Relaxed structures: C2/m TaTe2(20-1) on Fm-3m HfC(100)

4 cells of TaTe2(20-1) on 13 of HfC(100), with [010] along [01-3]; the film is strained by +3.0% and −4.7% in the plane and +1.4% along its normal. The learned potential PET-MAD placed the film on the substrate, for up to three pairs of terminations. DFT then relaxed up to 6 Å on each side of the interface, with the rest of the substrate held and the rest of the film rigid, and the same atoms of each slab alone.

The interface (65 C, 65 Hf, 24 Ta and 48 Te atoms), relaxed in r2SCAN+rVV10:
202
Lattice="3.2753 6.5507 0 -16.3767 9.826 0 0 0 36" pbc="T T F"
C -1.639 1.635 6.536
C -4.915 4.91 6.536
C -1.639 4.91 6.536
C 1.636 4.91 6.536
C -11.465 8.185 6.536
C -8.19 8.186 6.536
C -4.915 8.186 6.536
C -1.639 8.186 6.536
C -14.741 11.461 6.536
C -11.465 11.461 6.536
C -8.19 11.461 6.536
C -4.915 11.461 6.536
C -11.465 14.736 6.536
Hf -0.001 0 6.617
Hf -3.276 3.275 6.617
Hf -0.001 3.275 6.617
Hf -9.827 6.551 6.617
Hf -6.551 6.551 6.617
Hf -3.276 6.551 6.617
Hf -0.001 6.551 6.617
Hf -13.102 9.826 6.617
Hf -9.827 9.826 6.617
Hf -6.551 9.826 6.617
Hf -3.276 9.826 6.617
Hf -13.102 13.101 6.617
Hf -9.827 13.101 6.617
C -3.277 3.273 8.821
C -0.002 3.273 8.821
C -9.828 6.549 8.821
C -6.553 6.548 8.821
C -3.277 6.548 8.821
C -0.002 6.549 8.821
C 3.273 6.549 8.821
C -13.103 9.824 8.821
C -9.828 9.824 8.821
C -6.553 9.824 8.821
C -3.277 9.824 8.821
C -13.103 13.099 8.821
C -9.828 13.099 8.821
Hf -1.637 1.639 8.875
Hf -8.188 4.914 8.875
Hf -4.912 4.914 8.875
Hf -1.637 4.914 8.875
Hf 1.638 4.914 8.875
Hf -11.463 8.189 8.875
Hf -8.188 8.189 8.875
Hf -4.912 8.189 8.875
Hf -1.637 8.189 8.875
Hf -14.739 11.464 8.875
Hf -11.463 11.465 8.875
Hf -8.188 11.464 8.875
Hf -11.463 14.74 8.875
Hf 0 0 11.153
C -1.638 1.638 11.153
Hf -3.275 3.275 11.153
Hf 0 3.275 11.153
C -8.188 4.913 11.153
C -4.913 4.913 11.153
C -1.638 4.913 11.153
C 1.638 4.913 11.153
Hf -9.826 6.551 11.153
Hf -6.551 6.551 11.153
Hf -3.275 6.551 11.153
Hf 0 6.551 11.153
C -11.464 8.188 11.153
C -8.188 8.188 11.153
C -4.913 8.188 11.153
C -1.638 8.188 11.153
Hf -13.101 9.826 11.153
Hf -9.826 9.826 11.153
Hf -6.551 9.826 11.153
Hf -3.275 9.826 11.153
C -14.739 11.464 11.153
C -11.464 11.464 11.153
C -8.188 11.464 11.153
Hf -13.101 13.101 11.153
Hf -9.826 13.101 11.153
C -11.464 14.739 11.153
Hf -1.634 1.631 13.463
C -3.281 3.275 13.475
C -0.002 3.272 13.476
Hf -8.186 4.92 13.464
Hf -4.914 4.918 13.464
Hf -1.636 4.914 13.46
Hf 1.641 4.912 13.47
C 0.003 6.548 13.463
C -9.824 6.552 13.463
C -6.55 6.552 13.476
C -3.277 6.551 13.465
Hf -11.465 8.187 13.46
Hf -8.183 8.183 13.463
Hf -4.914 8.182 13.464
Hf -1.638 8.186 13.458
C -13.099 9.828 13.473
C -9.821 9.827 13.476
C -6.547 9.824 13.482
C -3.275 9.827 13.484
Hf -14.74 11.463 13.469
Hf -11.469 11.467 13.466
Hf -8.191 11.467 13.46
C -13.105 13.101 13.487
C -9.828 13.103 13.471
Hf -11.467 14.736 13.471
C -13.099 16.373 13.484
C -1.645 1.627 15.732
Hf -3.286 3.273 15.726
Hf -0.02 3.273 15.738
C -8.184 4.916 15.746
C -4.922 4.937 15.734
C -1.649 4.914 15.728
Hf 0.009 6.547 15.735
Hf -9.836 6.551 15.734
Hf -3.266 6.552 15.745
C -11.454 8.186 15.729
C -8.179 8.183 15.741
C -4.906 8.192 15.747
C -1.639 8.168 15.716
Hf -13.088 9.822 15.736
Hf -9.805 9.824 15.727
Hf -6.534 9.828 15.726
Hf -3.286 9.827 15.731
C -11.45 11.478 15.742
C -8.175 11.474 15.729
Hf -9.841 13.098 15.749
C 1.631 4.906 15.758
Hf -6.551 6.554 15.783
Hf -16.357 9.821 15.769
C -14.738 11.46 15.755
Hf -13.126 13.102 15.775
C -11.466 14.742 15.755
Te -4.684 3.28 18.544
Te -12.167 9.853 18.63
Te -1.128 3.258 18.689
Te -8.634 9.85 18.685
Te -10.22 6.637 18.768
Te 0.387 6.611 18.788
Te -2.961 6.53 18.872
Te -10.311 13.079 18.881
Te -6.631 6.602 19.08
Te -15.703 9.863 19.125
Te -5.016 9.867 19.06
Te -13.943 13.115 19.105
Ta -3.049 4.122 20.621
Ta -6.146 4.223 20.62
Ta -7.16 11.1 20.615
Ta -1.41 1.387 20.67
Ta 0.225 4.528 20.674
Ta -4.524 7.658 20.678
Ta -8.756 7.935 20.663
Ta -11.857 8.031 20.673
Ta -1.233 8.047 20.66
Ta -10.469 10.702 20.661
Ta -13.555 10.802 20.722
Ta -11.891 14.128 20.721
Te -8.272 5.551 22.12
Te 0.733 2.276 22.233
Te 2.331 5.57 22.18
Te -6.652 8.862 22.211
Te -1.365 5.659 22.434
Te -8.706 12.2 22.434
Te -4.689 5.533 22.531
Te -3.064 8.876 22.64
Te -12.047 12.071 22.616
Te -2.87 2.317 22.737
Te -13.709 8.833 22.669
Te -10.216 8.85 22.735
Te -6.649 6.877 25.54
Te -15.656 10.153 25.54
Te -5.011 10.152 25.54
Te -14.018 13.428 25.54
Te -1.045 3.55 25.583
Te -10.052 6.825 25.583
Te 0.593 6.825 25.583
Te -8.414 10.101 25.583
Te -4.691 3.624 26.044
Te -3.053 6.899 26.044
Te -12.06 10.174 26.044
Te -10.423 13.45 26.044
Ta -1.029 1.465 27.517
Ta 0.609 4.741 27.517
Ta -6.874 4.913 27.467
Ta -8.398 8.016 27.517
Ta -5.236 8.188 27.467
Ta -6.761 11.291 27.517
Ta -14.243 11.464 27.467
Ta -12.605 14.739 27.467
Ta -2.537 4.553 27.57
Ta -11.544 7.829 27.57
Ta -0.899 7.829 27.57
Ta -9.906 11.104 27.57
Te -4.723 5.854 29.023
Te -13.73 9.129 29.023
Te -3.086 9.129 29.023
Te -12.093 12.404 29.023
Te -2.776 2.606 29.5
Te 0.655 2.644 29.455
Te -8.353 5.92 29.455
Te -1.138 5.881 29.5
Te 2.292 5.92 29.455
Te -10.146 9.157 29.5
Te -6.715 9.195 29.455
Te -8.508 12.432 29.5

The strained slab of C2/m TaTe2(20-1) alone (24 Ta and 48 Te atoms), relaxed in r2SCAN+rVV10:
72
Lattice="3.2753 6.5507 0 -16.3767 9.826 0 0 0 24" pbc="T T F"
Te -2.95 6.418 6.518
Te -10.333 12.954 6.526
Te -10.091 6.4 6.632
Te 0.564 6.405 6.625
Te -1.093 3.19 6.685
Te -8.469 9.744 6.69
Te -4.448 3.063 6.846
Te -11.825 9.61 6.854
Te -6.5 6.397 7.054
Te -15.491 9.645 7.078
Te -4.875 9.665 7.079
Te -13.902 12.952 7.09
Ta -1.259 1.127 8.582
Ta -6.076 4.115 8.649
Ta 0.369 4.486 8.628
Ta -2.703 4.599 8.622
Ta -11.962 7.222 8.62
Ta -1.299 7.227 8.615
Ta -4.399 7.31 8.641
Ta -8.635 7.678 8.581
Ta -6.99 11.029 8.628
Ta -10.088 11.143 8.629
Ta -13.447 10.655 8.668
Ta -11.767 13.855 8.659
Te 2.509 5.392 10.142
Te -6.527 8.67 10.121
Te 0.801 2.145 10.152
Te -8.175 5.415 10.173
Te -2.857 2.2 10.385
Te -10.223 8.744 10.389
Te -2.927 8.612 10.544
Te -4.582 5.375 10.592
Te -13.565 8.602 10.563
Te -11.958 11.919 10.609
Te -1.087 5.412 10.701
Te -8.457 11.945 10.698
Te -0.951 3.362 13.528
Te -9.959 6.638 13.528
Te 0.686 6.638 13.528
Te -6.556 6.69 13.485
Te -8.321 9.913 13.528
Te -15.563 9.965 13.485
Te -4.918 9.965 13.485
Te -13.925 13.24 13.485
Te -4.598 3.436 13.989
Te -2.96 6.711 13.989
Te -11.967 9.987 13.989
Te -10.33 13.262 13.989
Ta -6.78 4.726 15.412
Ta -5.143 8.001 15.412
Ta -14.15 11.276 15.412
Ta -12.512 14.552 15.412
Ta -0.936 1.278 15.462
Ta -2.443 4.366 15.515
Ta 0.702 4.553 15.462
Ta -11.451 7.641 15.515
Ta -0.806 7.641 15.515
Ta -8.305 7.829 15.462
Ta -9.813 10.916 15.515
Ta -6.668 11.104 15.462
Te -4.63 5.666 16.968
Te -13.637 8.941 16.968
Te -2.992 8.941 16.968
Te -12 12.217 16.968
Te -2.683 2.419 17.445
Te 0.748 2.457 17.4
Te -8.259 5.732 17.4
Te -1.045 5.694 17.445
Te 2.385 5.732 17.4
Te -10.053 8.969 17.445
Te -6.622 9.008 17.4
Te -8.415 12.245 17.445
